CuTl3Sb2Te2 (P-4m2)

This crystal was built from CuIn3Sb2Te2 (P-4m2; itself a constructed crystal) by replacing In by Tl.

How was it computed?
r2SCAN: meta-GGA DFT, gave the structure
HSE06: hybrid DFT, relaxed for itself
PBEsol: plane-wave DFT, relaxed for itself
PET-OMAD-S: machine-learned potential, relaxed for itself

Computing times, on virtual CPUs of a shared AMD EPYC server
Method | k-points | One run
r2SCAN | 9×9×3 | 80 s on 1 CPU
PBEsol | 9×9×3 | 87 s on 1 CPU
r2SCAN+SOC | 9×9×3 | 3.2 min on 12 CPUs
HSE06 | 9×9×3 | 70 s on 12 CPUs
HISS | 9×9×3 | 67 s on 12 CPUs
PET-OMAD-S | n/a | under 1 s on 1 CPU
One run is the wall time to compute the 8-atom cell from scratch, at fixed geometry with those k-points, plus any analysis of its bands, orbitals and charges, which differs between methods.

HSE06 tends to make a metal's bands too wide and its moments too large, so a GGA is often nearer to measurement. The density of states is a broadened average over interpolated bands, and can be 20% or more from the value at the Fermi level itself.

Where are the atoms?
The crystal is tetragonal, P-4m2 (No. 115), with a = 4.624 Å, c = 12.909 Å. Its sites are Cu 1a (0, 0, 0); Tl 1d (0, 0, 1/2), 2f (1/2, 1/2, 0.2348); Sb 2g (0, 1/2, 0.3671); Te 2g (1/2, 0, 0.0957).

What is known of its stability?
At 0 K, r2SCAN finds no imaginary vibration at the zone centre.

What does the calculation predict?
Property | Method and value
Formation energy (eV/atom) | r2SCAN gives −0.031, HSE06 gives −0.067, PBEsol gives 0.063, PET-OMAD-S gives 0.053
Volume per atom (Å³) | r2SCAN gives 34.50, HSE06 gives 34.33, PBEsol gives 33.65, PET-OMAD-S gives 33.68
Bulk modulus (GPa) | PBEsol gives 40, PET-OMAD-S gives 41
Density of states at E_F (states/eV per atom) | r2SCAN gives 0.12, HSE06 gives 0.04, PBEsol gives 0.16
Shear modulus (GPa) | PBEsol gives 15, PET-OMAD-S gives 15
Debye temperature from elasticity (K) | PBEsol gives 148, PET-OMAD-S gives 149
Highest phonon at Γ (cm⁻¹) | r2SCAN gives 147, PBEsol gives 161, PET-OMAD-S gives 168

It has no band gap in r2SCAN. It has none in HSE06 or HISS either.